Relaxed structures from a DFT study of atomic Ta adsorbed on Si-terminated TaSi2(10-12)

They can include metastable forms and reference structures, such as a clean host or a free molecule. Learned potentials proposed many of the starting structures, and made any amorphous part.

A slab (Si60Ta28), relaxed in rev-vdW-DF2 with the first 45 atoms held:
88
Lattice="14.3049 0 0 -4.6427 10.6756 0 0 0 22.5" pbc="T T F"
Si 10.787 1.638 6
Si 6.519 2.264 6.038
Si -0.298 5.197 6
Si 9.74 5.822 6.038
Si 2.923 8.755 6
Si -1.344 9.381 6.038
Si 13.721 0.529 6.488
Si 2.636 4.087 6.488
Si 5.857 7.646 6.488
Ta 8.317 0.564 6.88
Si 4.068 1.101 6.86
Ta 11.538 4.123 6.88
Si 7.289 4.66 6.86
Ta 0.454 7.681 6.88
Si 10.509 8.218 6.86
Ta 0.257 3.004 7.31
Ta 3.478 6.563 7.31
Ta 6.698 10.121 7.31
Ta 1.67 0.107 7.74
Ta 4.891 3.665 7.74
Ta 8.112 7.224 7.74
Si 9.069 3.049 7.759
Si -2.015 6.607 7.759
Si 1.205 10.166 7.759
Si 12.182 1.921 8.132
Si 1.098 5.48 8.132
Si 4.319 9.038 8.132
Si 6.761 2.045 8.581
Si 2.493 2.671 8.62
Si 9.981 5.604 8.581
Si 5.714 6.229 8.62
Si -1.103 9.162 8.581
Si 8.935 9.788 8.62
Si 9.695 0.936 9.069
Si -1.389 4.494 9.069
Si 1.831 8.053 9.069
Si 0.042 1.508 9.442
Si 3.263 5.067 9.442
Si 6.483 8.625 9.442
Ta 4.291 0.971 9.461
Ta 7.512 4.53 9.461
Ta 10.733 8.088 9.461
Ta 10.536 3.411 9.891
Ta -0.548 6.97 9.891
Ta 2.672 10.528 9.891
Ta 11.954 0.48 10.295
Si 5.039 3.439 10.31
Ta 0.86 4.079 10.319
Si 8.269 6.996 10.311
Ta 4.087 7.649 10.321
Si -2.817 10.556 10.313
Si 8.157 2.315 10.7
Si 11.398 5.887 10.723
Si 0.321 9.437 10.704
Si 12.79 3.095 11.194
Si 1.695 6.653 11.18
Si 9.161 9.565 11.24
Si 4.897 10.178 11.182
Si 2.708 2.459 11.252
Si 5.92 6.015 11.258
Si 5.662 1.357 11.713
Si 8.882 4.914 11.711
Si -2.216 8.468 11.721
Si 10.345 1.871 11.927
Ta 0.293 1.412 12.03
Ta 3.511 4.972 12.026
Ta 6.739 8.517 12.013
Si -0.694 5.479 12.221
Si 2.552 9.054 12.257
Ta 3.335 0.228 12.385
Ta 6.541 3.789 12.402
Ta 9.758 7.348 12.394
Si 12.183 0.329 12.939
Ta 7.964 0.973 12.903
Ta 11.112 4.415 12.857
Ta 0.041 8.033 12.852
Si 1.148 3.843 12.955
Si 4.357 7.441 12.957
Si 4.147 2.675 13.241
Si 7.381 6.234 13.234
Si -3.731 9.793 13.235
Si 12.849 2.659 13.641
Si 1.696 6.226 13.589
Si -2.228 6.855 13.625
Si 5.115 9.895 13.629
Si 1.004 10.435 13.619
Si 8.71 3.409 13.764
Ta 10.482 1.711 14.362

A slab (Si60Ta28), relaxed in rev-vdW-DF2 with the first 45 atoms held:
88
Lattice="14.3049 0 0 -4.6427 10.6756 0 0 0 22.5" pbc="T T F"
Si 10.787 1.638 6
Si 6.519 2.264 6.038
Si -0.298 5.197 6
Si 9.74 5.822 6.038
Si 2.923 8.755 6
Si -1.344 9.381 6.038
Si 13.721 0.529 6.488
Si 2.636 4.087 6.488
Si 5.857 7.646 6.488
Ta 8.317 0.564 6.88
Si 4.068 1.101 6.86
Ta 11.538 4.123 6.88
Si 7.289 4.66 6.86
Ta 0.454 7.681 6.88
Si 10.509 8.218 6.86
Ta 0.257 3.004 7.31
Ta 3.478 6.563 7.31
Ta 6.698 10.121 7.31
Ta 1.67 0.107 7.74
Ta 4.891 3.665 7.74
Ta 8.112 7.224 7.74
Si 9.069 3.049 7.759
Si -2.015 6.607 7.759
Si 1.205 10.166 7.759
Si 12.182 1.921 8.132
Si 1.098 5.48 8.132
Si 4.319 9.038 8.132
Si 6.761 2.045 8.581
Si 2.493 2.671 8.62
Si 9.981 5.604 8.581
Si 5.714 6.229 8.62
Si -1.103 9.162 8.581
Si 8.935 9.788 8.62
Si 9.695 0.936 9.069
Si -1.389 4.494 9.069
Si 1.831 8.053 9.069
Si 0.042 1.508 9.442
Si 3.263 5.067 9.442
Si 6.483 8.625 9.442
Ta 4.291 0.971 9.461
Ta 7.512 4.53 9.461
Ta 10.733 8.088 9.461
Ta 10.536 3.411 9.891
Ta -0.548 6.97 9.891
Ta 2.672 10.528 9.891
Ta 11.941 0.512 10.302
Si 5.045 3.442 10.311
Ta 0.857 4.071 10.296
Si 8.267 7.028 10.301
Ta 4.082 7.622 10.327
Si -2.811 10.566 10.31
Si 8.187 2.309 10.697
Si 11.411 5.872 10.695
Si 0.315 9.442 10.698
Si 5.953 6.008 11.123
Si 12.778 3.084 11.169
Si 1.691 6.618 11.168
Si 4.924 10.174 11.185
Si 2.704 2.473 11.271
Si 9.136 9.607 11.252
Si 8.914 4.935 11.565
Si 5.642 1.371 11.715
Si -2.193 8.485 11.711
Ta 0.294 1.421 12.029
Ta 3.535 4.967 12.043
Ta 6.74 8.491 12.044
Si 10.412 1.916 12.189
Si -0.682 5.471 12.213
Si 2.488 9.055 12.172
Ta 9.807 7.367 12.317
Ta 3.328 0.238 12.379
Ta 6.571 3.787 12.381
Ta 7.909 0.881 12.824
Ta 0.051 8.026 12.843
Si 1.143 3.852 12.939
Ta 11.109 4.472 12.879
Si 12.224 0.226 12.955
Si 4.306 7.406 13.001
Si -3.716 9.788 13.22
Si 4.165 2.662 13.261
Si 6.359 6.169 13.475
Si 12.742 2.597 13.573
Si 1.74 6.253 13.585
Si -2.207 6.847 13.644
Si 4.837 9.714 13.607
Si 1.004 10.432 13.622
Si 8.802 3.09 13.772
Ta 8.749 5.555 14.014
